Relaxed structures from a DFT study of these cases:
- trimethylaluminium adsorbed on a full inhibitor layer of butanethiol (bound by BuSH → C4H9S* + ½ H2; 6.1 per nm²) on bare Cu(111)
- the reaction [C4H9S]* + AlMe3 → Me* + [C4H9S]AlMe2 (AlMe3 = trimethylaluminium) at a full inhibitor layer of butanethiol (bound by BuSH → C4H9S* + ½ H2; 6.1 per nm²) on bare Cu(111)
- the reaction AlMe3 → C3H8Al* + H* (by C-H scission; AlMe3 = trimethylaluminium) at a full inhibitor layer of butanethiol (bound by BuSH → C4H9S* + ½ H2; 6.1 per nm²) on bare Cu(111)
- the reaction AlMe3 → AlMe2* + Me* (AlMe3 = trimethylaluminium) at a full inhibitor layer of butanethiol (bound by BuSH → C4H9S* + ½ H2; 6.1 per nm²) on bare Cu(111)
- trimethylaluminium adsorbed on a full inhibitor layer of butanethiol (bound by BuSH → C4H9S* + ½ H2; 6.1 per nm²), less one molecule per cell, on bare Cu(111)
- the reaction AlMe3 → AlMe2* + Me* (AlMe3 = trimethylaluminium) at a full inhibitor layer of butanethiol (bound by BuSH → C4H9S* + ½ H2; 6.1 per nm²), less one molecule per cell, on bare Cu(111)
- the reaction AlMe3 → C3H8Al* + H* (by C-H scission; AlMe3 = trimethylaluminium) at a full inhibitor layer of butanethiol (bound by BuSH → C4H9S* + ½ H2; 6.1 per nm²), less one molecule per cell, on bare Cu(111)
- the reaction [C4H9S]* + AlMe3 → Me* + [C4H9S]AlMe2 (AlMe3 = trimethylaluminium) at a full inhibitor layer of butanethiol (bound by BuSH → C4H9S* + ½ H2; 6.1 per nm²), less one molecule per cell, on bare Cu(111)

They can include metastable forms and reference structures, such as a clean host or a free molecule. Learned potentials proposed many of the starting structures, and made any amorphous part.

A slab (AlC35Cu108H81S8), relaxed in r2SCAN+rVV10 with the first 54 atoms held:
233
Lattice="13.0813 0 0 -6.5407 11.3288 0 0 0 30" pbc="T T F"
Cu 2.907 0 6
Cu 7.267 0 6
Cu 11.628 0 6
Cu 0.727 1.259 6
Cu 5.087 1.259 6
Cu 9.448 1.259 6
Cu -1.454 2.518 6
Cu 2.907 2.518 6
Cu 7.267 2.518 6
Cu 0.727 3.776 6
Cu 5.087 3.776 6
Cu 9.448 3.776 6
Cu -1.454 5.035 6
Cu 2.907 5.035 6
Cu 7.267 5.035 6
Cu -3.634 6.294 6
Cu 0.727 6.294 6
Cu 5.087 6.294 6
Cu -1.454 7.553 6
Cu 2.907 7.553 6
Cu 7.267 7.553 6
Cu -3.634 8.811 6
Cu 0.727 8.811 6
Cu 5.087 8.811 6
Cu -5.814 10.07 6
Cu -1.453 10.07 6
Cu 2.907 10.07 6
Cu 1.454 0 8.056
Cu 5.814 0 8.056
Cu 10.174 0 8.056
Cu -0.727 1.259 8.056
Cu 3.634 1.259 8.056
Cu 7.994 1.259 8.056
Cu 1.454 2.518 8.056
Cu 5.814 2.518 8.056
Cu 10.174 2.518 8.056
Cu -0.727 3.776 8.056
Cu 3.634 3.776 8.056
Cu 7.994 3.776 8.056
Cu -2.907 5.035 8.056
Cu 1.454 5.035 8.056
Cu 5.814 5.035 8.056
Cu -0.727 6.294 8.056
Cu 3.634 6.294 8.056
Cu 7.994 6.294 8.056
Cu -2.907 7.553 8.056
Cu 1.454 7.553 8.056
Cu 5.814 7.553 8.056
Cu -5.087 8.811 8.056
Cu -0.727 8.811 8.056
Cu 3.634 8.811 8.056
Cu -2.907 10.07 8.056
Cu 1.454 10.07 8.056
Cu 5.814 10.07 8.056
Cu 6.538 1.249 10.117
Cu 10.899 1.244 10.114
Cu 2.186 1.252 10.137
Cu 0.013 2.522 10.091
Cu 4.356 2.529 10.13
Cu 8.717 2.52 10.077
Cu 2.164 3.733 10.135
Cu 6.521 3.773 10.144
Cu 10.904 3.763 10.08
Cu 0.01 5.02 10.075
Cu 4.345 5.024 10.106
Cu 8.699 5.017 10.075
Cu -2.194 6.267 10.104
Cu 2.171 6.301 10.089
Cu 6.525 6.297 10.117
Cu -0.003 7.532 10.097
Cu 4.35 7.527 10.105
Cu 8.718 7.534 10.095
Cu -2.198 8.81 10.124
Cu 2.169 8.802 10.143
Cu 6.534 8.813 10.133
Cu -4.361 10.06 10.105
Cu -0.004 10.056 10.117
Cu 4.361 10.067 10.09
Cu -6.529 11.313 10.107
Cu -2.165 11.308 10.115
Cu 2.178 11.31 10.085
Cu 0.744 1.291 12.145
Cu 5.131 1.273 12.131
Cu 9.455 1.277 12.108
Cu -1.439 2.552 12.094
Cu 7.267 2.596 12.141
Cu 9.516 3.768 12.089
Cu -1.391 5.034 12.128
Cu 2.835 5.024 12.088
Cu 9.446 6.257 12.135
Cu -1.489 7.49 12.093
Cu 7.257 7.525 12.139
Cu 5.093 8.786 12.134
Cu 2.899 10.122 12.131
Cu -3.638 11.286 12.114
Cu 0.731 11.256 12.13
Cu 5.083 11.259 12.134
Cu 5.082 3.804 12.225
Cu 7.265 5.079 12.157
Cu 0.742 6.282 12.16
Cu 5.088 6.303 12.172
Cu 2.885 7.466 12.185
Cu -3.634 8.774 12.177
Cu 0.732 8.764 12.183
Cu -5.803 10.114 12.187
Cu -1.463 10.072 12.207
Cu 2.894 2.569 12.267
Cu 0.727 3.827 12.265
S 3.809 1.214 13.936
S 12.316 1.172 13.868
S 7.946 1.281 13.854
S 8.71 4.796 13.93
S 3.629 8.927 13.884
C -0.722 4.663 13.99
S -0.683 8.848 13.965
S -5.094 8.87 13.968
S 4.765 5.193 14.146
H 0.036 3.95 14.328
H -1.675 4.245 14.321
H -0.543 5.621 14.478
Al 2.413 5.167 14.557
H -2.708 6.38 14.763
H 9.768 2.295 15.048
H 1.21 1.35 15.22
H 5.775 1.699 15.238
C 9.484 5.907 15.188
H 1.68 7.658 15.234
H 5.313 10.022 15.183
H 9.702 0.543 15.298
C 9.106 1.458 15.281
H 6.596 6.192 15.33
H 1.114 9.79 15.264
H -0.321 10.822 15.282
C 0.262 0.84 15.367
C 4.711 1.844 15.433
H 8.746 6.687 15.374
H 5.351 8.27 15.413
H -3.155 8.737 15.397
C 4.697 9.144 15.38
C 0.029 9.796 15.394
H -3.819 10.375 15.353
H -6.086 11.097 15.373
H 2.321 2.693 15.527
H 4.507 2.915 15.46
C -4.077 9.318 15.46
H 6.512 4.449 15.607
C 5.924 5.369 15.582
C 1.699 6.654 15.642
C 2.07 3.699 15.842
H 0.678 6.36 15.91
H 1.015 3.721 16.132
H 10.545 4.348 16.213
C 9.817 5.133 16.449
H -0.781 2.35 16.482
H 7.785 2.623 16.498
C -0.465 1.308 16.612
C 8.342 1.681 16.572
H 2.265 6.653 16.583
C 3.874 9.29 16.646
H 3.263 10.198 16.582
H 4.573 0.11 16.702
H 11.696 0.726 16.728
H 7.598 0.888 16.698
H 3.156 1.14 16.74
C 4.25 1.156 16.704
H -0.114 8.115 16.704
H 3.17 8.459 16.724
C -4.849 9.034 16.737
C -0.393 9.17 16.707
H 7.286 9.581 16.727
H 2.637 3.916 16.755
H 8.919 4.626 16.822
H 7.956 7.974 16.774
H -1.483 9.21 16.795
C 5.211 5.604 16.898
H 4.695 6.569 16.882
H 4.436 4.847 17.043
H -1.901 6.661 17.1
C -2.692 6.039 17.534
H 10.026 2.479 17.65
C 9.261 1.71 17.789
H 1.239 1.876 17.782
H 1.326 9.887 17.78
H 0.817 0.181 17.922
H 9.799 0.759 17.85
C 0.392 1.188 17.869
H 5.866 1.906 17.919
H 4.429 2.904 17.936
H 6.973 6.299 17.927
H -3.474 6.724 17.877
H 5.395 8.463 17.926
C 4.734 9.337 17.907
C 0.241 9.84 17.922
H 5.396 10.207 17.873
C 4.773 1.865 17.952
H 6.701 4.572 18.045
H -3.117 8.859 18.002
C -4.068 9.398 17.997
H -3.81 10.46 17.968
H -0.104 10.876 18
C 6.191 5.542 18.067
H -1.319 4.606 18.393
C -2.138 5.255 18.716
C -0.384 1.479 19.148
C 8.518 1.953 19.095
H -0.816 2.482 19.127
H 7.984 2.908 19.076
C 4.316 1.203 19.246
H 10.172 4.623 19.167
H 0.307 8.067 19.162
H 3.23 8.509 19.234
C -0.071 9.092 19.211
C 3.899 9.373 19.18
H 3.275 10.27 19.221
H 4.643 0.161 19.298
H 11.875 0.772 19.281
H 3.225 1.21 19.323
H 7.781 1.168 19.283
H 8.005 8.022 19.34
C -4.832 9.087 19.277
H 7.308 9.64 19.324
C 5.515 5.735 19.417
H -1.15 9.035 19.383
H -1.751 5.918 19.492
H 5.007 6.7 19.47
H 4.765 4.957 19.588
H 9.207 1.975 19.943
H 0.26 1.411 20.027
H 4.716 1.722 20.12
H 4.529 9.367 20.073
H 0.38 9.576 20.079
H 6.235 5.691 20.237
H -4.247 9.347 20.161

A slab (AlC35Cu108H81S8), relaxed in r2SCAN+rVV10 with the first 54 atoms held:
233
Lattice="13.0813 0 0 -6.5407 11.3288 0 0 0 30" pbc="T T F"
Cu 2.907 0 6
Cu 7.267 0 6
Cu 11.628 0 6
Cu 0.727 1.259 6
Cu 5.087 1.259 6
Cu 9.448 1.259 6
Cu -1.454 2.518 6
Cu 2.907 2.518 6
Cu 7.267 2.518 6
Cu 0.727 3.776 6
Cu 5.087 3.776 6
Cu 9.448 3.776 6
Cu -1.454 5.035 6
Cu 2.907 5.035 6
Cu 7.267 5.035 6
Cu -3.634 6.294 6
Cu 0.727 6.294 6
Cu 5.087 6.294 6
Cu -1.454 7.553 6
Cu 2.907 7.553 6
Cu 7.267 7.553 6
Cu -3.634 8.811 6
Cu 0.727 8.811 6
Cu 5.087 8.811 6
Cu -5.814 10.07 6
Cu -1.453 10.07 6
Cu 2.907 10.07 6
Cu 1.454 0 8.056
Cu 5.814 0 8.056
Cu 10.174 0 8.056
Cu -0.727 1.259 8.056
Cu 3.634 1.259 8.056
Cu 7.994 1.259 8.056
Cu 1.454 2.518 8.056
Cu 5.814 2.518 8.056
Cu 10.174 2.518 8.056
Cu -0.727 3.776 8.056
Cu 3.634 3.776 8.056
Cu 7.994 3.776 8.056
Cu -2.907 5.035 8.056
Cu 1.454 5.035 8.056
Cu 5.814 5.035 8.056
Cu -0.727 6.294 8.056
Cu 3.634 6.294 8.056
Cu 7.994 6.294 8.056
Cu -2.907 7.553 8.056
Cu 1.454 7.553 8.056
Cu 5.814 7.553 8.056
Cu -5.087 8.811 8.056
Cu -0.727 8.811 8.056
Cu 3.634 8.811 8.056
Cu -2.907 10.07 8.056
Cu 1.454 10.07 8.056
Cu 5.814 10.07 8.056
Cu 10.9 1.245 10.114
Cu 2.187 1.254 10.134
Cu 6.538 1.251 10.117
Cu 0.014 2.524 10.091
Cu 4.356 2.532 10.129
Cu 8.718 2.522 10.076
Cu 2.165 3.735 10.135
Cu 6.522 3.775 10.144
Cu 10.905 3.763 10.08
Cu 0.01 5.022 10.075
Cu 4.345 5.026 10.105
Cu 8.7 5.019 10.075
Cu -2.193 6.267 10.106
Cu 2.173 6.303 10.087
Cu 6.526 6.299 10.116
Cu -0.004 7.534 10.095
Cu 4.351 7.529 10.104
Cu 8.719 7.535 10.095
Cu -2.198 8.812 10.122
Cu 2.169 8.804 10.143
Cu 6.534 8.815 10.133
Cu -4.362 10.062 10.104
Cu -0.004 10.058 10.115
Cu 4.361 10.068 10.088
Cu -6.529 11.315 10.106
Cu -2.165 11.311 10.113
Cu 2.179 11.312 10.084
Cu 0.748 1.292 12.14
Cu 5.132 1.276 12.129
Cu 9.457 1.278 12.107
Cu -1.438 2.55 12.097
Cu 7.268 2.599 12.139
Cu 9.517 3.772 12.088
Cu -1.389 5.036 12.133
Cu 2.835 5.027 12.086
Cu 9.448 6.258 12.136
Cu -1.489 7.491 12.092
Cu 7.256 7.527 12.139
Cu 5.092 8.787 12.133
Cu 2.899 10.122 12.128
Cu -3.637 11.291 12.113
Cu 0.731 11.259 12.129
Cu 5.083 11.259 12.132
Cu 5.083 3.807 12.225
Cu 7.265 5.081 12.155
Cu 0.744 6.286 12.152
Cu 5.088 6.306 12.171
Cu 2.886 7.469 12.184
Cu -3.634 8.776 12.177
Cu 0.729 8.768 12.182
Cu -5.803 10.116 12.186
Cu -1.466 10.078 12.197
Cu 2.895 2.572 12.27
Cu 0.729 3.828 12.263
S 3.816 1.219 13.938
S 12.336 1.157 13.867
S 7.948 1.288 13.851
S 8.712 4.796 13.931
S 3.631 8.925 13.882
C -0.722 4.627 13.989
S -5.097 8.869 13.969
S -0.702 8.863 13.959
S 4.762 5.195 14.143
H 0.044 3.917 14.316
H -1.67 4.201 14.324
H -0.545 5.581 14.487
Al 2.408 5.165 14.551
H -2.701 6.375 14.756
H 9.775 2.293 15.045
H 1.222 1.333 15.229
H 5.779 1.713 15.242
C 9.494 5.902 15.187
H 1.64 7.652 15.202
H 1.106 9.806 15.245
H 5.327 10.003 15.178
H 9.698 0.542 15.298
C 9.108 1.461 15.279
H 6.593 6.195 15.327
H -0.332 10.835 15.275
C 0.272 0.826 15.373
C 4.714 1.853 15.436
H 8.76 6.682 15.383
H 5.342 8.252 15.414
H -3.153 8.721 15.389
C 4.7 9.135 15.378
C 0.022 9.81 15.383
H -3.807 10.362 15.353
H -6.079 11.083 15.384
H 2.327 2.694 15.541
H 4.505 2.922 15.464
C -4.071 9.307 15.458
H 6.513 4.45 15.599
C 5.924 5.369 15.578
C 1.691 6.655 15.626
C 2.068 3.701 15.842
H 0.686 6.345 15.932
H 1.011 3.72 16.122
H 10.551 4.328 16.192
C 9.84 5.123 16.443
H -0.776 2.341 16.477
H 7.795 2.637 16.495
H 2.288 6.68 16.546
C -0.46 1.3 16.613
C 8.344 1.69 16.568
C 3.878 9.294 16.644
H 3.284 10.212 16.58
H 4.587 0.118 16.703
H 11.702 0.717 16.728
H 7.593 0.904 16.692
H 3.159 1.131 16.732
C 4.253 1.16 16.704
H -0.101 8.129 16.695
H 3.159 8.476 16.72
C -4.84 9.023 16.736
C -0.389 9.182 16.699
H 7.296 9.573 16.73
H 2.623 3.934 16.759
H 8.943 4.63 16.834
H 7.96 7.963 16.773
H -1.478 9.213 16.793
C 5.211 5.597 16.894
H 4.698 6.564 16.887
H 4.433 4.842 17.033
H -1.868 6.659 17.055
C -2.631 6.021 17.515
H 10.036 2.47 17.648
C 9.261 1.711 17.787
H 1.235 1.881 17.789
H 1.33 9.919 17.761
H 0.829 0.182 17.926
H 9.787 0.753 17.851
C 0.394 1.185 17.873
H 5.852 1.931 17.929
H 4.398 2.905 17.941
H 6.973 6.279 17.934
H -3.403 6.692 17.904
H 5.391 8.445 17.918
C 4.739 9.326 17.903
C 0.247 9.856 17.911
H 5.409 10.19 17.873
C 4.759 1.872 17.956
H 6.695 4.552 18.034
H -3.11 8.832 18.001
C -4.054 9.382 17.994
H -3.786 10.441 17.963
H -0.111 10.887 17.994
C 6.189 5.524 18.064
H -1.188 4.611 18.286
C -2.01 5.229 18.656
C -0.388 1.467 19.15
C 8.52 1.963 19.093
H -0.827 2.467 19.13
H 8.002 2.926 19.074
H 10.338 4.565 19.123
H 0.349 8.081 19.145
C 4.306 1.2 19.246
H 3.232 8.507 19.231
C -0.045 9.1 19.2
C 3.907 9.366 19.179
H 3.289 10.267 19.224
H 4.655 0.166 19.3
H 11.876 0.753 19.279
H 3.215 1.183 19.314
H 7.771 1.189 19.28
H 8.002 8.019 19.34
C -4.823 9.08 19.275
H 7.323 9.644 19.32
C 5.508 5.705 19.414
H -1.611 5.886 19.431
H -1.121 9.027 19.378
H 5.014 6.677 19.479
H 4.747 4.936 19.57
H 9.208 1.973 19.941
H 0.254 1.402 20.031
H 4.687 1.727 20.124
H 4.539 9.353 20.07
H 0.405 9.589 20.067
H 6.223 5.638 20.236
H -4.236 9.336 20.159

A slab (C32Cu108H72S8), relaxed in r2SCAN+rVV10 with the first 54 atoms held:
220
Lattice="13.0813 0 0 -6.5407 11.3288 0 0 0 27.5" pbc="T T F"
Cu 2.907 0 6
Cu 7.267 0 6
Cu 11.628 0 6
Cu 0.727 1.259 6
Cu 5.087 1.259 6
Cu 9.448 1.259 6
Cu -1.454 2.518 6
Cu 2.907 2.518 6
Cu 7.267 2.518 6
Cu 0.727 3.776 6
Cu 5.087 3.776 6
Cu 9.448 3.776 6
Cu -1.454 5.035 6
Cu 2.907 5.035 6
Cu 7.267 5.035 6
Cu -3.634 6.294 6
Cu 0.727 6.294 6
Cu 5.087 6.294 6
Cu -1.454 7.553 6
Cu 2.907 7.553 6
Cu 7.267 7.553 6
Cu -3.634 8.811 6
Cu 0.727 8.811 6
Cu 5.087 8.811 6
Cu -5.814 10.07 6
Cu -1.453 10.07 6
Cu 2.907 10.07 6
Cu 1.454 0 8.055
Cu 5.814 0 8.055
Cu 10.174 0 8.055
Cu -0.727 1.259 8.055
Cu 3.634 1.259 8.055
Cu 7.994 1.259 8.055
Cu 1.454 2.518 8.055
Cu 5.814 2.518 8.055
Cu 10.174 2.518 8.055
Cu -0.727 3.776 8.055
Cu 3.634 3.776 8.055
Cu 7.994 3.776 8.055
Cu -2.907 5.035 8.055
Cu 1.454 5.035 8.055
Cu 5.814 5.035 8.055
Cu -0.727 6.294 8.055
Cu 3.634 6.294 8.055
Cu 7.994 6.294 8.055
Cu -2.907 7.553 8.055
Cu 1.454 7.553 8.055
Cu 5.814 7.553 8.055
Cu -5.087 8.811 8.055
Cu -0.727 8.811 8.055
Cu 3.634 8.811 8.055
Cu -2.907 10.07 8.055
Cu 1.454 10.07 8.055
Cu 5.814 10.07 8.055
Cu 2.159 1.242 10.108
Cu 6.526 1.239 10.142
Cu 10.878 1.239 10.122
Cu -0.008 2.5 10.078
Cu 4.373 2.515 10.11
Cu 8.72 2.518 10.097
Cu 2.187 3.749 10.081
Cu 6.531 3.749 10.094
Cu 10.886 3.759 10.077
Cu -0.028 5.023 10.09
Cu 4.361 5.029 10.103
Cu 8.712 5.026 10.117
Cu -2.196 6.287 10.081
Cu 2.191 6.301 10.106
Cu 6.526 6.304 10.101
Cu -0.004 7.542 10.081
Cu 4.365 7.533 10.13
Cu 8.724 7.532 10.101
Cu -2.2 8.805 10.117
Cu 2.178 8.796 10.124
Cu 6.533 8.81 10.139
Cu -4.359 10.082 10.11
Cu -0.001 10.057 10.112
Cu 4.372 10.071 10.11
Cu -2.177 11.311 10.131
Cu 2.172 11.311 10.091
Cu 6.541 11.314 10.122
Cu 2.901 2.53 12.118
Cu -1.47 2.553 12.083
Cu 7.28 2.588 12.14
Cu 0.735 3.784 12.095
Cu -1.442 5.018 12.128
Cu 2.871 4.995 12.103
Cu 7.269 5.029 12.085
Cu 0.726 6.241 12.099
Cu -1.47 7.485 12.088
Cu 7.281 7.473 12.147
Cu 0.777 8.75 12.15
Cu -3.647 8.813 12.14
Cu 2.909 10.1 12.105
Cu 2.876 0.025 12.175
Cu 0.742 1.303 12.173
Cu 5.114 1.282 12.194
Cu 9.43 1.255 12.152
Cu 9.464 3.747 12.171
Cu 5.091 3.753 12.18
Cu -3.617 6.301 12.181
Cu 5.1 6.285 12.199
Cu 2.891 7.452 12.21
Cu 5.11 8.798 12.172
Cu -5.809 10.123 12.164
Cu -1.464 10.066 12.166
Cu 0.732 11.245 12.157
Cu 5.074 11.31 12.187
S -0.673 1.187 13.939
S 7.856 1.281 13.901
S 7.882 8.749 13.92
S -0.654 8.817 13.88
S 3.634 8.757 13.917
S 3.891 0.766 14.042
S 10.101 5.002 14.005
S 5.182 4.996 14.064
H 3.594 3.046 14.813
H -0.84 4.163 14.803
H 7.326 4.154 14.827
H -0.936 5.937 14.912
H 7.256 5.924 14.901
H 2.112 2.093 15.024
C 3.199 2.081 15.14
C -1.474 5.003 15.1
C 6.702 5.005 15.117
H -3.371 7.748 15.129
H 9.678 2.136 15.227
H -3.282 9.527 15.152
H 0.965 10.005 15.193
H 1.063 0.167 15.274
H 9.592 0.363 15.29
H 5.471 8.079 15.328
C -3.945 8.666 15.282
C -0.013 0.294 15.418
C 9.004 1.284 15.353
C -0.036 9.631 15.417
H 6.072 10.631 15.417
H 4.037 7.058 15.547
C 4.386 8.09 15.474
H -0.704 10.48 15.589
H 0.726 7.881 16.388
C -1.915 4.887 16.547
C 8.201 1.366 16.639
C 3.62 1.786 16.57
H 4.716 1.757 16.618
H 0.059 2.1 16.564
H 7.605 2.285 16.637
C 6.303 4.927 16.581
H -0.998 8.129 16.613
C -0.034 8.65 16.572
C -4.644 8.688 16.627
H 4.329 9.945 16.567
H 7.484 0.541 16.676
C -0.347 1.088 16.665
H 11.648 1.204 16.736
H 10.63 3.942 16.687
H 7.729 7.854 16.685
C 3.978 8.912 16.681
H 2.884 8.962 16.735
H -5.24 9.6 16.713
H 5.765 3.987 16.76
H -2.638 5.681 16.769
H 5.595 5.733 16.807
H 3.278 0.782 16.856
H 3.447 3.809 17.277
H -0.026 4.181 17.309
H 8.08 5.912 17.298
H 8.163 4.174 17.379
H -0.224 5.917 17.386
H 1.995 2.854 17.489
C -0.753 4.971 17.531
C 7.489 5.022 17.536
C 3.087 2.814 17.561
H -3.067 7.696 17.705
H -2.952 9.445 17.719
H 9.801 2.155 17.846
C -3.662 8.613 17.793
H 1.271 0.343 17.875
C 0.182 0.445 17.943
H 9.692 0.405 17.852
C 9.09 1.321 17.878
H 5.624 8.274 17.913
C 0.225 9.335 17.91
H 1.192 9.85 17.876
C 4.53 8.325 17.979
H 6.327 10.755 18.023
H 4.183 7.289 18.078
H -0.528 10.117 18.063
C 3.497 2.494 18.992
C -1.225 4.853 18.973
C 7.037 5.075 18.99
H 0.961 7.583 18.958
H 4.586 2.461 19.087
H -1.726 3.897 19.144
H -0.769 7.86 19.147
C 0.201 8.36 19.079
C -4.361 8.642 19.146
H 4.46 10.158 19.142
H 7.602 0.533 19.245
C -0.183 1.24 19.189
C 8.296 1.374 19.176
H 0.244 2.246 19.151
H 7.711 2.294 19.236
H 6.427 4.203 19.243
H -1.94 5.645 19.214
H 6.422 5.961 19.173
H 8.018 7.811 19.239
C 4.122 9.121 19.211
H 11.814 1.348 19.281
H 3.113 1.517 19.3
H 3.035 9.139 19.325
H -4.925 9.569 19.275
H 3.121 3.237 19.699
H -0.395 4.927 19.68
H 7.884 5.104 19.678
H 8.951 1.338 20.049
H -3.646 8.569 19.968
H 0.386 8.864 20.029
H 0.184 0.757 20.096
H 4.547 8.695 20.122

A slab (AlC35Cu108H81S8), relaxed in r2SCAN+rVV10 with the first 54 atoms held:
233
Lattice="13.0813 0 0 -6.5407 11.3288 0 0 0 30" pbc="T T F"
Cu 2.907 0 6
Cu 7.267 0 6
Cu 11.628 0 6
Cu 0.727 1.259 6
Cu 5.087 1.259 6
Cu 9.448 1.259 6
Cu -1.454 2.518 6
Cu 2.907 2.518 6
Cu 7.267 2.518 6
Cu 0.727 3.776 6
Cu 5.087 3.776 6
Cu 9.448 3.776 6
Cu -1.454 5.035 6
Cu 2.907 5.035 6
Cu 7.267 5.035 6
Cu -3.634 6.294 6
Cu 0.727 6.294 6
Cu 5.087 6.294 6
Cu -1.454 7.553 6
Cu 2.907 7.553 6
Cu 7.267 7.553 6
Cu -3.634 8.811 6
Cu 0.727 8.811 6
Cu 5.087 8.811 6
Cu -5.814 10.07 6
Cu -1.453 10.07 6
Cu 2.907 10.07 6
Cu 1.454 0 8.056
Cu 5.814 0 8.056
Cu 10.174 0 8.056
Cu -0.727 1.259 8.056
Cu 3.634 1.259 8.056
Cu 7.994 1.259 8.056
Cu 1.454 2.518 8.056
Cu 5.814 2.518 8.056
Cu 10.174 2.518 8.056
Cu -0.727 3.776 8.056
Cu 3.634 3.776 8.056
Cu 7.994 3.776 8.056
Cu -2.907 5.035 8.056
Cu 1.454 5.035 8.056
Cu 5.814 5.035 8.056
Cu -0.727 6.294 8.056
Cu 3.634 6.294 8.056
Cu 7.994 6.294 8.056
Cu -2.907 7.553 8.056
Cu 1.454 7.553 8.056
Cu 5.814 7.553 8.056
Cu -5.087 8.811 8.056
Cu -0.727 8.811 8.056
Cu 3.634 8.811 8.056
Cu -2.907 10.07 8.056
Cu 1.454 10.07 8.056
Cu 5.814 10.07 8.056
Cu 6.539 1.241 10.12
Cu 10.888 1.236 10.115
Cu 2.166 1.26 10.098
Cu 0 2.529 10.081
Cu 4.369 2.51 10.131
Cu 8.721 2.517 10.094
Cu 6.528 3.746 10.101
Cu 2.172 3.777 10.089
Cu 10.894 3.768 10.082
Cu -0.011 5.032 10.111
Cu 8.724 5.027 10.098
Cu -2.184 6.301 10.1
Cu 6.518 6.292 10.114
Cu -0.006 7.524 10.085
Cu 4.364 7.513 10.123
Cu 8.722 7.534 10.094
Cu -2.2 8.825 10.113
Cu 2.186 8.783 10.108
Cu 6.544 8.8 10.122
Cu -4.367 10.08 10.089
Cu 0.004 10.058 10.115
Cu 4.372 10.058 10.101
Cu -2.181 11.311 10.093
Cu 2.179 11.308 10.082
Cu 6.535 11.313 10.099
Cu 4.336 5.018 10.15
Cu 2.187 6.276 10.184
Cu 2.864 0.046 12.113
Cu 9.452 1.241 12.126
Cu 0.718 1.275 12.118
Cu 2.883 2.53 12.11
Cu 11.608 2.535 12.078
Cu 7.298 5.003 12.065
Cu -1.539 7.61 12.114
Cu -3.665 8.837 12.132
Cu 0.772 8.771 12.117
Cu 5.145 8.762 12.127
Cu -5.808 10.113 12.143
Cu 2.907 10.083 12.096
Cu 5.097 1.238 12.154
Cu 7.281 2.547 12.152
Cu 5.137 3.726 12.208
Cu 9.459 3.729 12.157
Cu 0.72 3.784 12.185
Cu -1.472 5.042 12.161
Cu 5.102 6.226 12.239
Cu -3.621 6.31 12.155
Cu 0.714 6.302 12.217
Cu 7.27 7.441 12.155
Cu 2.936 7.459 12.222
Cu -1.419 10.058 12.186
Cu 0.752 11.248 12.15
Cu 5.073 11.267 12.183
Cu 2.878 4.958 12.292
H -0.052 5.029 13.039
C 2.275 3.626 13.818
S 4.247 0.006 13.922
S -0.667 1.171 13.902
S 7.973 1.244 13.903
S -0.224 7.894 13.927
S 7.944 8.686 13.903
S 3.762 8.852 13.888
S 10.023 4.964 13.986
H 2.754 2.651 14.077
H 1.233 3.514 14.183
S 5.164 4.947 14.209
H -1.184 3.844 15.029
H 7.301 4.178 14.991
H -0.069 10.065 14.97
H 1.255 0.317 15.111
H -0.991 5.615 15.055
H 7.177 5.942 15.077
H 2.147 7.169 15.06
H 9.852 0.456 15.182
H 4.764 2.012 15.194
H 9.726 2.226 15.217
C -1.688 4.793 15.232
H -3.539 7.423 15.186
C 9.164 1.293 15.319
Al 3.038 4.701 15.328
C 6.657 5.007 15.298
C -4.002 8.402 15.339
H 5.721 8.551 15.253
C 0.202 9.062 15.296
H -3.23 9.171 15.26
C 0.194 0.411 15.356
C 4.832 0.941 15.405
C 4.659 8.387 15.441
H 1.29 9.01 15.367
H 5.891 0.694 15.498
H 6.319 10.736 15.453
H 4.486 7.315 15.551
C 2.14 6.373 15.798
H 1.09 6.112 15.98
H 0.502 2.195 16.5
C 4.047 0.546 16.644
C 8.412 1.209 16.633
C -0.048 1.252 16.594
C -2.271 4.841 16.628
H -0.752 7.595 16.56
C -4.78 8.486 16.642
C -0.476 8.654 16.599
H 3.058 9.181 16.641
C 4.152 9.157 16.646
H 4.483 10.201 16.584
H -2.769 10.818 16.588
H 7.851 0.269 16.663
H 3.107 1.103 16.671
H 11.971 1.518 16.65
H 7.666 2.012 16.683
H -2.856 5.759 16.742
H 2.537 6.757 16.744
H 7.542 7.696 16.661
H -1.415 9.204 16.699
H -5.325 9.435 16.677
H 10.099 4.018 16.751
C 6.244 4.896 16.753
H 5.661 3.982 16.889
H 5.568 5.723 17.004
C 3.124 3.786 17.087
H 3.79 2.944 17.242
H 2.109 3.447 17.333
H 8.054 4.028 17.529
H -0.614 3.867 17.601
H -0.519 5.612 17.624
H 8.028 5.773 17.603
C -1.215 4.772 17.728
C 7.405 4.884 17.74
H 1.412 0.25 17.826
H 10.064 0.472 17.793
C 9.334 1.285 17.846
H 9.913 2.215 17.804
H 3.38 4.544 17.836
H -3.295 7.463 17.832
H 1.262 8.217 17.766
C 0.396 8.882 17.831
H 0.794 9.903 17.821
C 0.356 0.534 17.877
C 4.851 0.782 17.923
H 5.332 1.766 17.883
C -3.894 8.378 17.88
H -3.174 9.2 17.876
H 6.334 10.924 17.947
H 5.671 0.057 17.957
H 4.273 7.497 17.999
C 4.632 8.532 17.955
H 5.725 8.474 17.954
C 0.109 1.375 19.122
H 0.696 2.297 19.094
C -1.842 4.786 19.116
C -0.35 8.635 19.134
H 8.025 0.272 19.25
C 4.006 0.684 19.185
C 8.576 1.212 19.164
H 3.244 1.467 19.198
H -0.945 1.656 19.202
H 7.852 2.027 19.244
C 6.904 4.811 19.176
H -0.765 7.623 19.16
H 7.694 7.577 19.238
C -4.686 8.412 19.18
C 4.155 9.287 19.189
H 3.065 9.367 19.201
H 4.558 10.302 19.219
H -3.049 11.049 19.247
H 6.296 3.915 19.332
H 10.574 3.929 19.257
H -2.442 5.689 19.268
H -5.264 9.337 19.263
H -1.182 9.334 19.255
H 6.272 5.672 19.414
H -1.084 4.752 19.901
H 7.728 4.79 19.892
H 0.383 0.834 20.031
H 9.252 1.279 20.019
H -4.024 8.352 20.047
H 0.307 8.746 20
H 4.617 0.792 20.084
H 4.464 8.781 20.106
